Relaxed structures from a DFT study of C on Si's site at the 90° Shockley partial in Si (Fd-3m)

They can include metastable forms and reference structures, such as a clean host or a free molecule. Learned potentials proposed many of the starting structures, and made any amorphous part.

The defect in the dipole's cell (CSi575, charge -2, net moment 2 μB), relaxed in r2SCAN:
576
Lattice="18.8433 -18.9121 -0.0004 21.0148 18.9121 -0.0003 0 0 15.3992" pbc="T T T"
Si 16.456 -12.991 0.046
Si 23.086 -12.989 0.043
Si 18.672 -12.202 0.038
Si 25.259 -12.153 0.036
Si 11.928 -9.856 0.032
Si 18.64 -9.841 -0.002
Si 14.166 -9.052 -0.001
Si 7.477 -6.656 0.05
Si 9.707 -5.787 0.045
Si 30.718 5.782 0.048
Si 32.946 6.656 0.05
Si 26.259 9.052 0
Si 28.496 9.855 0.032
Si 15.165 12.166 0.029
Si 21.752 12.212 0.038
Si 17.333 13.006 0.045
Si 23.968 12.997 0.047
Si 21.009 -16.151 0.098
Si 16.553 -15.351 0.088
Si 9.699 -3.37 0.065
Si 31.78 -2.895 0.113
Si 5.063 -2.748 0.105
Si 35.357 2.754 0.104
Si 8.652 2.901 0.127
Si 30.729 3.362 0.071
Si 4.343 3.57 0.098
Si 17.192 15.356 0.118
Si 23.865 15.358 0.089
Si 19.381 16.159 0.109
Si 37.942 -0.392 0.181
Si 2.481 0.403 0.183
Si 35.689 0.399 0.244
Si 4.737 -0.39 0.251
Si 31.337 -0.618 0.513
Si 9.098 0.62 0.524
Si 11.366 0.626 1.435
Si 29.101 -0.707 1.537
Si 15.753 -0.394 1.698
Si 24.671 0.403 1.709
Si 13.154 -3.474 1.826
Si 19.903 -3.541 1.829
Si 15.453 -2.739 1.821
Si 22.138 -2.732 1.821
Si 22.411 -0.383 1.765
Si 18.012 0.395 1.76
Si 18.294 2.744 1.819
Si 24.976 2.748 1.827
Si 11.782 2.91 1.786
Si 27.275 3.474 1.832
Si 13.995 3.602 1.805
Si 20.528 3.552 1.831
Si 14.054 5.944 1.846
Si 15.291 -9.843 1.929
Si 21.951 -9.84 1.92
Si 28.522 -9.782 1.87
Si 17.522 -9.056 1.917
Si 24.147 -9.028 1.91
Si 17.556 -6.693 1.876
Si 24.165 -6.687 1.871
Si 30.7 -6.689 1.916
Si 13.085 -5.855 1.88
Si 19.788 -5.899 1.868
Si 26.369 -5.914 1.857
Si 26.527 -3.584 1.872
Si 20.637 5.91 1.869
Si 27.341 5.855 1.883
Si 16.263 6.705 1.867
Si 22.869 6.701 1.879
Si 9.691 6.811 1.865
Si 16.281 9.05 1.907
Si 22.902 9.064 1.918
Si 25.134 9.845 1.93
Si 11.881 9.884 1.902
Si 18.478 9.855 1.917
Si 17.696 -16.142 2.02
Si 19.894 -15.349 2.015
Si 13.089 -13.026 1.98
Si 19.789 -12.992 1.969
Si 15.315 -12.215 1.965
Si 21.987 -12.194 1.962
Si 10.814 -9.028 1.958
Si 10.828 -6.623 1.959
Si 32.911 -5.984 1.955
Si 6.32 -5.886 1.98
Si 6.246 -3.512 2.017
Si 8.468 -2.646 2.027
Si 31.957 2.64 2.03
Si 5.443 2.773 2.034
Si 34.175 3.512 2.017
Si 7.572 3.668 2.04
Si 7.513 6.001 1.969
Si 29.597 6.623 1.959
Si 29.611 9.028 1.958
Si 18.436 12.21 1.961
Si 25.108 12.217 1.966
Si 20.635 13.004 1.969
Si 20.522 15.361 2.014
Si 22.723 16.152 2.021
Si 32.774 -3.666 2.062
Si 28.802 -3.024 2.087
Si 34.916 -2.76 2.065
Si 1.41 -0.397 2.104
Si 39.015 0.409 2.1
Si 34.62 -0.406 2.194
Si 5.807 0.424 2.199
Si 8.089 -0.306 2.384
Si 32.342 0.301 2.375
Si 12.385 -0.303 3.429
Si 28.032 0.314 3.442
Si 25.743 -0.395 3.613
Si 14.677 0.408 3.6
Si 23.198 -3.528 3.749
Si 25.418 -2.741 3.729
Si 12.03 -2.646 3.743
Si 19.088 -0.399 3.693
Si 21.336 0.412 3.695
Si 15.004 2.754 3.722
Si 17.228 3.539 3.747
Si 10.779 3.76 3.737
Si 18.636 -9.843 3.847
Si 25.258 -9.779 3.837
Si 14.166 -9.051 3.849
Si 20.85 -9.047 3.838
Si 27.465 -8.98 3.794
Si 14.197 -6.67 3.809
Si 20.879 -6.689 3.798
Si 27.487 -6.639 3.777
Si 16.45 -5.902 3.797
Si 23.092 -5.883 3.788
Si 29.642 -5.684 3.778
C 29.652 -3.732 3.763
Si 16.556 -3.539 3.753
Si 18.817 -2.75 3.752
Si 28.394 2.653 3.75
Si 21.614 2.761 3.754
Si 23.874 3.548 3.756
Si 17.33 5.896 3.787
Si 23.976 5.91 3.799
Si 10.783 6.066 3.775
Si 19.544 6.7 3.799
Si 26.23 6.67 3.813
Si 12.999 6.754 3.774
Si 12.996 9.078 3.793
Si 19.573 9.059 3.838
Si 15.198 9.841 3.836
Si 21.788 9.852 3.848
Si 21.016 -16.144 3.948
Si 16.554 -15.351 3.937
Si 16.455 -12.992 3.895
Si 23.099 -12.972 3.892
Si 18.67 -12.203 3.887
Si 25.274 -12.124 3.885
Si 11.928 -9.855 3.882
Si 7.477 -6.657 3.9
Si 9.707 -5.787 3.896
Si 9.699 -3.37 3.916
Si 31.461 -3.014 3.924
Si 30.722 3.371 3.913
Si 4.35 3.582 3.948
Si 30.717 5.787 3.895
Si 32.946 6.657 3.899
Si 26.259 9.052 3.852
Si 28.496 9.855 3.882
Si 15.158 12.174 3.883
Si 21.752 12.212 3.888
Si 17.333 13.003 3.891
Si 23.969 12.998 3.897
Si 17.223 15.354 3.944
Si 23.865 15.359 3.939
Si 19.403 16.163 3.946
Si 5.064 -2.747 3.955
Si 37.942 -0.391 4.031
Si 2.485 0.407 4.034
Si 35.358 2.754 3.952
Si 8.652 2.899 3.976
Si 4.739 -0.39 4.1
Si 35.687 0.4 4.096
Si 31.287 -0.673 4.321
Si 9.099 0.619 4.374
Si 29.052 -0.67 5.259
Si 11.366 0.626 5.286
Si 28.771 -3.016 5.362
Si 15.752 -0.394 5.549
Si 26.506 -3.598 5.606
Si 22.411 -0.381 5.615
Si 18.012 0.395 5.612
Si 24.668 0.405 5.558
Si 11.782 2.91 5.636
Si 28.524 -9.782 5.713
Si 17.556 -6.693 5.727
Si 24.159 -6.692 5.715
Si 30.705 -6.695 5.659
Si 13.085 -5.856 5.73
Si 19.788 -5.899 5.719
Si 26.362 -5.925 5.69
Si 13.153 -3.475 5.677
Si 19.904 -3.54 5.683
Si 15.453 -2.74 5.673
Si 22.14 -2.731 5.672
Si 18.294 2.744 5.669
Si 24.973 2.748 5.676
Si 27.274 3.474 5.682
Si 13.995 3.603 5.655
Si 20.528 3.552 5.683
Si 14.054 5.944 5.693
Si 20.637 5.91 5.72
Si 27.341 5.854 5.736
Si 16.263 6.705 5.716
Si 22.869 6.701 5.729
Si 9.691 6.812 5.709
Si 11.885 9.88 5.683
Si 13.084 -13.032 5.829
Si 19.788 -12.994 5.818
Si 15.312 -12.218 5.814
Si 21.986 -12.195 5.811
Si 15.29 -9.845 5.779
Si 21.948 -9.842 5.766
Si 17.521 -9.057 5.767
Si 10.814 -9.029 5.808
Si 24.144 -9.032 5.756
Si 10.828 -6.623 5.809
Si 32.905 -5.971 5.814
Si 6.32 -5.886 5.831
Si 32.752 -3.646 5.813
Si 34.908 -2.762 5.839
Si 7.514 6.002 5.815
Si 29.597 6.622 5.809
Si 16.281 9.049 5.755
Si 29.611 9.028 5.808
Si 22.902 9.064 5.769
Si 25.134 9.845 5.781
Si 18.478 9.855 5.767
Si 18.436 12.21 5.809
Si 25.108 12.217 5.817
Si 20.635 13.004 5.818
Si 17.695 -16.143 5.869
Si 19.893 -15.349 5.864
Si 6.246 -3.512 5.867
Si 8.468 -2.646 5.878
Si 39.016 0.409 5.949
Si 31.95 2.622 5.859
Si 5.443 2.774 5.883
Si 34.168 3.505 5.861
Si 7.572 3.668 5.887
Si 20.522 15.36 5.862
Si 22.723 16.152 5.871
Si 1.411 -0.397 5.952
Si 34.6 -0.414 6.032
Si 5.808 0.424 6.049
Si 8.089 -0.307 6.234
Si 32.304 0.266 6.191
Si 12.385 -0.302 7.28
Si 28.046 0.257 7.277
Si 29.638 -3.74 7.49
Si 25.489 -2.745 7.542
Si 19.088 -0.4 7.544
Si 25.752 -0.399 7.454
Si 14.677 0.408 7.45
Si 21.338 0.411 7.546
Si 27.423 -9.039 7.642
Si 20.886 -6.686 7.647
Si 27.428 -6.72 7.62
Si 29.648 -6.039 7.62
Si 16.45 -5.902 7.648
Si 23.102 -5.881 7.636
Si 16.556 -3.539 7.605
Si 23.246 -3.527 7.577
Si 18.817 -2.75 7.604
Si 12.032 -2.646 7.595
Si 28.403 2.615 7.581
Si 15.004 2.753 7.572
Si 21.615 2.761 7.604
Si 17.228 3.539 7.597
Si 23.874 3.547 7.608
Si 10.779 3.764 7.585
Si 17.33 5.896 7.636
Si 10.783 6.071 7.622
Si 19.544 6.7 7.649
Si 12.994 6.773 7.611
Si 12.986 9.104 7.618
Si 16.455 -12.993 7.744
Si 23.086 -12.989 7.742
Si 18.671 -12.203 7.736
Si 25.259 -12.153 7.735
Si 11.927 -9.857 7.731
Si 18.639 -9.842 7.696
Si 25.227 -9.819 7.686
Si 14.165 -9.053 7.699
Si 20.854 -9.045 7.686
Si 14.197 -6.671 7.66
Si 9.707 -5.787 7.746
Si 30.718 5.778 7.741
Si 23.976 5.909 7.65
Si 26.23 6.67 7.665
Si 32.945 6.654 7.748
Si 19.572 9.059 7.687
Si 26.259 9.052 7.703
Si 15.195 9.841 7.681
Si 21.788 9.851 7.698
Si 28.496 9.855 7.733
Si 15.162 12.173 7.729
Si 21.752 12.212 7.737
Si 17.332 13.006 7.737
Si 23.968 12.997 7.747
Si 21.01 -16.151 7.797
Si 16.551 -15.353 7.785
Si 7.477 -6.657 7.751
Si 9.699 -3.37 7.767
Si 31.763 -2.896 7.805
Si 5.064 -2.748 7.805
Si 35.353 2.751 7.798
Si 8.652 2.901 7.825
Si 30.728 3.355 7.754
Si 4.343 3.57 7.797
Si 17.187 15.356 7.765
Si 23.865 15.358 7.788
Si 19.378 16.159 7.78
Si 4.738 -0.39 7.949
Si 37.934 -0.393 7.873
Si 2.482 0.403 7.883
Si 35.676 0.395 7.936
Si 31.321 -0.618 8.21
Si 9.098 0.621 8.223
Si 11.366 0.628 9.135
Si 29.064 -0.623 9.154
Si 28.653 -2.907 9.445
Si 15.753 -0.391 9.401
Si 24.68 0.398 9.405
Si 26.372 -5.921 9.544
Si 26.441 -3.583 9.505
Si 13.156 -3.474 9.528
Si 19.923 -3.54 9.524
Si 15.457 -2.738 9.526
Si 22.167 -2.736 9.507
Si 22.421 -0.385 9.462
Si 18.014 0.395 9.463
Si 18.294 2.743 9.52
Si 24.98 2.743 9.523
Si 11.781 2.913 9.485
Si 27.284 3.454 9.522
Si 13.993 3.61 9.5
Si 20.529 3.55 9.534
Si 14.05 5.954 9.535
Si 15.293 -9.842 9.628
Si 21.947 -9.842 9.617
Si 28.519 -9.792 9.565
Si 17.525 -9.055 9.616
Si 24.142 -9.033 9.607
Si 30.733 -6.777 9.56
Si 17.56 -6.691 9.576
Si 24.166 -6.689 9.566
Si 13.085 -5.855 9.58
Si 19.794 -5.898 9.568
Si 27.346 5.84 9.579
Si 20.637 5.909 9.571
Si 16.262 6.706 9.564
Si 22.87 6.699 9.581
Si 9.688 6.803 9.561
Si 16.278 9.049 9.602
Si 22.901 9.062 9.62
Si 11.901 9.82 9.563
Si 25.135 9.842 9.634
Si 18.475 9.857 9.614
Si 17.692 -16.145 9.718
Si 19.89 -15.352 9.713
Si 13.09 -13.025 9.678
Si 19.786 -12.995 9.668
Si 15.316 -12.214 9.664
Si 21.984 -12.197 9.661
Si 10.814 -9.03 9.658
Si 10.829 -6.624 9.659
Si 32.914 -5.981 9.663
Si 6.319 -5.887 9.681
Si 32.843 -3.652 9.723
Si 6.242 -3.513 9.718
Si 34.972 -2.76 9.724
Si 8.466 -2.647 9.728
Si 31.956 2.646 9.72
Si 5.441 2.77 9.733
Si 34.176 3.514 9.712
Si 7.57 3.662 9.738
Si 7.51 5.994 9.666
Si 29.599 6.616 9.656
Si 29.612 9.024 9.657
Si 18.435 12.212 9.656
Si 25.108 12.215 9.668
Si 20.634 13.005 9.666
Si 20.509 15.36 9.701
Si 22.713 16.15 9.714
Si 1.406 -0.4 9.799
Si 39.01 0.406 9.795
Si 34.618 -0.412 9.89
Si 5.806 0.421 9.899
Si 8.088 -0.307 10.084
Si 32.337 0.31 10.069
Si 12.384 -0.3 11.129
Si 28.049 0.294 11.155
Si 25.754 -0.395 11.313
Si 14.674 0.415 11.299
Si 29.641 -3.742 11.443
Si 25.436 -2.737 11.429
Si 12.03 -2.645 11.443
Si 19.096 -0.4 11.393
Si 21.347 0.406 11.397
Si 14.999 2.764 11.422
Si 17.226 3.541 11.447
Si 10.778 3.76 11.436
Si 18.638 -9.842 11.547
Si 25.225 -9.822 11.537
Si 14.168 -9.051 11.549
Si 20.853 -9.047 11.537
Si 27.422 -9.045 11.493
Si 14.2 -6.669 11.509
Si 20.887 -6.688 11.498
Si 27.423 -6.725 11.476
Si 29.641 -6.044 11.475
Si 16.454 -5.901 11.496
Si 23.102 -5.883 11.489
Si 16.57 -3.538 11.453
Si 23.215 -3.527 11.45
Si 18.839 -2.751 11.453
Si 28.402 2.638 11.451
Si 21.62 2.756 11.454
Si 23.882 3.54 11.458
Si 17.326 5.897 11.486
Si 23.979 5.903 11.5
Si 10.782 6.066 11.475
Si 13 6.748 11.474
Si 19.541 6.702 11.498
Si 26.236 6.653 11.515
Si 12.999 9.067 11.493
Si 19.568 9.062 11.537
Si 15.199 9.834 11.534
Si 21.785 9.853 11.548
Si 21.007 -16.153 11.647
Si 16.552 -15.352 11.636
Si 16.455 -12.992 11.595
Si 23.084 -12.991 11.592
Si 18.671 -12.203 11.587
Si 25.257 -12.156 11.585
Si 11.93 -9.855 11.582
Si 7.477 -6.66 11.6
Si 9.706 -5.788 11.595
Si 9.698 -3.37 11.616
Si 30.729 3.368 11.614
Si 4.341 3.568 11.647
Si 30.719 5.784 11.595
Si 32.948 6.657 11.599
Si 26.262 9.041 11.553
Si 28.497 9.851 11.581
Si 15.167 12.167 11.58
Si 21.749 12.214 11.587
Si 17.338 13.003 11.59
Si 23.966 12.998 11.596
Si 17.23 15.354 11.642
Si 23.854 15.358 11.637
Si 19.407 16.161 11.644
Si 31.769 -2.887 11.662
Si 5.055 -2.749 11.654
Si 37.943 -0.393 11.728
Si 2.479 0.4 11.731
Si 35.356 2.754 11.651
Si 8.651 2.898 11.676
Si 4.735 -0.392 11.798
Si 35.688 0.398 11.792
Si 31.327 -0.609 12.062
Si 9.098 0.618 12.074
Si 29.071 -0.626 13.022
Si 11.365 0.627 12.986
Si 15.752 -0.392 13.246
Si 22.426 -0.384 13.319
Si 18.014 0.395 13.309
Si 24.687 0.397 13.267
Si 11.78 2.912 13.337
Si 28.519 -9.792 13.418
Si 30.734 -6.778 13.411
Si 17.562 -6.691 13.427
Si 24.166 -6.689 13.419
Si 13.085 -5.855 13.429
Si 19.795 -5.897 13.42
Si 26.372 -5.92 13.401
Si 26.443 -3.581 13.368
Si 13.155 -3.474 13.374
Si 19.925 -3.539 13.389
Si 28.656 -2.904 13.39
Si 15.456 -2.738 13.368
Si 22.171 -2.734 13.388
Si 18.294 2.744 13.367
Si 24.981 2.74 13.381
Si 27.288 3.445 13.397
Si 13.992 3.611 13.36
Si 20.529 3.551 13.38
Si 27.348 5.835 13.442
Si 20.636 5.91 13.418
Si 14.049 5.955 13.405
Si 16.262 6.704 13.417
Si 22.87 6.699 13.427
Si 9.688 6.803 13.412
Si 11.902 9.82 13.418
Si 13.09 -13.024 13.529
Si 19.787 -12.994 13.518
Si 15.317 -12.213 13.515
Si 21.984 -12.197 13.511
Si 15.294 -9.842 13.479
Si 21.947 -9.842 13.468
Si 17.526 -9.054 13.468
Si 10.814 -9.03 13.508
Si 24.143 -9.033 13.458
Si 10.828 -6.624 13.508
Si 32.916 -5.983 13.509
Si 6.319 -5.886 13.529
Si 7.51 5.994 13.517
Si 29.599 6.617 13.511
Si 16.279 9.047 13.457
Si 29.611 9.024 13.508
Si 22.901 9.063 13.467
Si 25.134 9.843 13.478
Si 18.475 9.857 13.469
Si 18.435 12.212 13.512
Si 25.107 12.216 13.515
Si 20.634 13.004 13.52
Si 17.693 -16.144 13.569
Si 19.891 -15.351 13.564
Si 32.848 -3.655 13.571
Si 6.242 -3.513 13.565
Si 34.975 -2.759 13.579
Si 8.465 -2.647 13.576
Si 39.014 0.407 13.649
Si 31.958 2.647 13.576
Si 5.44 2.77 13.583
Si 34.177 3.515 13.565
Si 7.57 3.662 13.588
Si 20.511 15.36 13.572
Si 22.715 16.15 13.575
Si 1.408 -0.399 13.652
Si 34.621 -0.41 13.741
Si 5.804 0.421 13.748
Si 8.087 -0.307 13.934
Si 32.34 0.31 13.923
Si 12.385 -0.302 14.979
Si 28.072 0.239 15.053
Si 14.677 0.408 15.148
Si 19.088 -0.4 15.241
Si 25.765 -0.4 15.175
Si 21.339 0.411 15.244
Si 27.423 -9.038 15.345
Si 20.888 -6.685 15.349
Si 27.428 -6.718 15.334
Si 29.649 -6.041 15.33
Si 16.45 -5.901 15.345
Si 23.104 -5.88 15.342
Si 16.556 -3.539 15.3
Si 23.252 -3.526 15.324
Si 18.817 -2.75 15.3
Si 25.496 -2.742 15.32
Si 12.031 -2.646 15.291
Si 28.409 2.604 15.325
Si 15.004 2.753 15.272
Si 21.616 2.761 15.302
Si 17.228 3.539 15.296
Si 23.875 3.547 15.307
Si 10.779 3.763 15.288
Si 17.329 5.896 15.337
Si 23.976 5.909 15.349
Si 10.782 6.071 15.328
Si 19.544 6.7 15.348
Si 12.992 6.775 15.338
Si 25.227 -9.818 15.388
Si 20.856 -9.044 15.389
Si 14.197 -6.67 15.358
Si 29.643 -3.743 15.396
Si 26.23 6.67 15.361
Si 12.984 9.107 15.37
Si 19.572 9.059 15.387
Si 15.196 9.837 15.386
Si 21.788 9.851 15.397
